Relaxed structures from a DFT study of the reaction H* + H* → H2(g) (recombinative desorption) at two neighbouring top atoms (N-H and N-H) on H-covered GaN(000-1)

They can include metastable forms and reference structures, such as a clean host or a free molecule. Learned potentials proposed many of the starting structures, and made any amorphous part.

A slab (Ga48H25N51), relaxed in r2SCAN+rVV10 with the first 45 atoms held:
124
Lattice="11.0051 0 0 -5.5026 9.5307 0 0 0 25" pbc="T T F"
H 0.884 0.057 6
H 2.359 0.795 6
H 7.762 2.325 6
H 6.386 3.234 6
H 7.861 3.972 6
H 2.26 5.502 6
H 0.884 6.411 6
H 2.359 7.149 6
H -3.243 8.679 6
N 1.834 0 6.337
N 7.337 3.177 6.337
N 1.834 6.354 6.337
H 7.337 0 6.707
H -0.917 1.588 6.707
H 4.586 1.588 6.707
H 1.834 3.177 6.707
H -0.917 4.765 6.707
H 4.585 4.765 6.707
H -3.668 6.354 6.707
H -0.917 7.942 6.707
H 4.585 7.942 6.707
Ga 1.834 0 8.277
Ga 7.337 0 8.277
Ga -0.917 1.588 8.277
Ga 4.586 1.588 8.277
Ga 1.834 3.177 8.277
Ga 7.337 3.177 8.277
Ga -0.917 4.765 8.277
Ga 4.585 4.765 8.277
Ga -3.668 6.354 8.277
Ga 1.834 6.354 8.277
Ga -0.917 7.942 8.277
Ga 4.585 7.942 8.277
N 3.668 0 8.915
N 9.171 0 8.915
N 0.917 1.588 8.915
N 6.42 1.588 8.915
N -1.834 3.177 8.915
N 3.668 3.177 8.915
N 0.917 4.765 8.915
N 6.42 4.765 8.915
N -1.834 6.354 8.915
N 3.668 6.354 8.915
N -4.585 7.942 8.915
N 0.917 7.942 8.915
Ga 3.665 0 10.864
Ga 9.172 0 10.854
Ga 0.918 1.586 10.871
Ga 6.423 1.593 10.862
Ga 3.668 3.177 10.854
Ga 9.166 3.175 10.87
Ga 0.921 4.769 10.87
Ga 6.422 4.762 10.862
Ga -1.835 6.355 10.85
Ga 3.663 6.353 10.862
Ga -4.584 7.946 10.864
Ga 0.919 7.938 10.862
N 1.834 0.001 11.516
N 7.335 0 11.492
N -0.915 1.589 11.512
N 4.587 1.587 11.492
N 1.833 3.176 11.512
N 7.336 3.178 11.512
N -0.916 4.764 11.502
N 4.586 4.767 11.492
N -3.667 6.354 11.496
N 1.834 6.355 11.512
N -0.918 7.941 11.496
N 4.586 7.94 11.492
Ga 7.328 0.001 13.437
Ga 4.593 1.584 13.436
Ga 4.59 4.774 13.436
Ga 7.331 6.352 13.438
Ga -0.912 7.947 13.438
Ga 4.586 7.934 13.436
Ga 10.08 1.59 13.479
Ga 1.838 3.185 13.48
Ga 7.33 3.18 13.469
Ga -0.914 4.762 13.453
Ga 1.835 6.362 13.469
Ga -3.662 9.521 13.477
N 3.684 0 14.082
N 0.919 1.585 14.077
N 6.417 1.58 14.086
N -1.84 3.187 14.083
N 3.692 3.178 14.068
N 0.912 4.776 14.083
N 6.414 4.78 14.084
N -1.836 6.359 14.091
N 3.677 6.352 14.086
N 6.413 7.929 14.083
N 0.908 7.954 14.084
N 3.657 9.512 14.068
Ga 3.612 0.009 16.037
Ga 9.193 0.037 16.02
Ga 6.452 1.646 16.044
Ga 3.626 3.177 16.019
Ga 6.443 4.716 16.038
Ga -1.83 6.348 16.013
Ga 3.603 6.355 16.044
Ga 0.95 7.899 16.038
Ga -4.565 7.995 16.038
Ga 9.137 3.139 16.096
Ga 0.968 4.778 16.096
Ga 0.925 1.577 16.162
N -0.917 1.588 16.526
N 1.836 3.177 16.525
N 7.334 0.003 16.622
N 4.591 1.59 16.623
N 7.333 3.188 16.623
N -0.919 4.77 16.637
N 4.585 4.769 16.622
N 1.827 6.364 16.625
N 7.332 6.357 16.626
N -0.917 7.949 16.626
N 4.582 7.938 16.623
N -3.663 9.522 16.604
H 7.363 0.011 17.641
H 4.567 1.609 17.642
H 4.564 4.747 17.641
H -3.663 6.354 17.646
H -0.92 7.938 17.646
H 4.578 7.969 17.642
H -0.918 4.769 17.656

A slab (Ga48H25N51, net moment 2 μB), relaxed in r2SCAN+rVV10 with the first 45 atoms held:
124
Lattice="11.0051 0 0 -5.5026 9.5307 0 0 0 25" pbc="T T F"
H 0.884 0.057 6
H 2.359 0.795 6
H 7.762 2.325 6
H 6.386 3.234 6
H 7.861 3.972 6
H 2.26 5.502 6
H 0.884 6.411 6
H 2.359 7.149 6
H -3.243 8.679 6
N 1.834 0 6.337
N 7.337 3.177 6.337
N 1.834 6.354 6.337
H 7.337 0 6.707
H -0.917 1.588 6.707
H 4.586 1.588 6.707
H 1.834 3.177 6.707
H -0.917 4.765 6.707
H 4.585 4.765 6.707
H -3.668 6.354 6.707
H -0.917 7.942 6.707
H 4.585 7.942 6.707
Ga 1.834 0 8.277
Ga 7.337 0 8.277
Ga -0.917 1.588 8.277
Ga 4.586 1.588 8.277
Ga 1.834 3.177 8.277
Ga 7.337 3.177 8.277
Ga -0.917 4.765 8.277
Ga 4.585 4.765 8.277
Ga -3.668 6.354 8.277
Ga 1.834 6.354 8.277
Ga -0.917 7.942 8.277
Ga 4.585 7.942 8.277
N 3.668 0 8.915
N 9.171 0 8.915
N 0.917 1.588 8.915
N 6.42 1.588 8.915
N -1.834 3.177 8.915
N 3.668 3.177 8.915
N 0.917 4.765 8.915
N 6.42 4.765 8.915
N -1.834 6.354 8.915
N 3.668 6.354 8.915
N -4.585 7.942 8.915
N 0.917 7.942 8.915
Ga -1.835 6.354 10.849
Ga 3.664 0 10.862
Ga 9.171 0 10.85
Ga 0.919 1.585 10.866
Ga 6.422 1.593 10.862
Ga 3.668 3.177 10.85
Ga 9.166 3.176 10.865
Ga 0.92 4.769 10.865
Ga 6.423 4.762 10.862
Ga 3.663 6.354 10.862
Ga -4.583 7.946 10.862
Ga 0.919 7.938 10.862
N 1.835 -0.001 11.516
N 7.335 0 11.5
N -0.918 1.589 11.507
N 4.586 1.587 11.5
N 1.834 3.178 11.507
N 7.336 3.177 11.517
N -0.917 4.766 11.503
N 4.586 4.767 11.5
N -3.668 6.354 11.503
N 1.834 6.354 11.517
N -0.917 7.942 11.503
N 4.586 7.941 11.5
Ga 7.321 -0.001 13.439
Ga 4.594 1.576 13.44
Ga -0.915 4.761 13.443
Ga 4.594 4.779 13.439
Ga 7.327 6.354 13.444
Ga 4.592 7.928 13.44
Ga -0.912 7.95 13.444
Ga -0.917 1.596 13.453
Ga 1.827 3.181 13.453
Ga 7.332 3.178 13.468
Ga 1.836 6.359 13.468
Ga -3.664 9.523 13.467
N 3.679 0 14.1
N 0.917 1.588 14.09
N 6.417 1.581 14.101
N -1.831 3.184 14.096
N 3.682 3.178 14.081
N 0.909 4.766 14.096
N 6.415 4.775 14.101
N -1.836 6.356 14.097
N 3.676 6.352 14.101
N 6.415 7.933 14.1
N 0.911 7.951 14.101
N 3.661 9.52 14.081
Ga 3.689 3.179 16.007
Ga -1.839 6.361 16.015
Ga 3.656 9.514 16.007
Ga 3.599 0.003 16.057
Ga 0.965 1.505 16.087
Ga 6.461 1.654 16.059
Ga 9.088 3.195 16.071
Ga 6.455 4.707 16.058
Ga 0.943 4.848 16.071
Ga 3.59 6.351 16.059
Ga 0.95 7.883 16.057
Ga -4.553 8.004 16.057
N -0.918 1.593 16.447
N 1.83 3.181 16.448
N 7.331 0.001 16.641
N 4.591 1.587 16.639
N -0.923 4.775 16.648
N 4.587 4.771 16.641
N 7.332 6.356 16.64
N -0.916 7.947 16.64
N 4.584 7.937 16.639
N 7.328 3.183 16.693
N 1.833 6.365 16.693
N -3.659 9.514 16.697
H 7.359 0.002 17.661
H 4.575 1.609 17.658
H 4.572 4.747 17.66
H -0.93 4.788 17.668
H -3.654 6.357 17.66
H -0.927 7.931 17.659
H 4.573 7.962 17.658
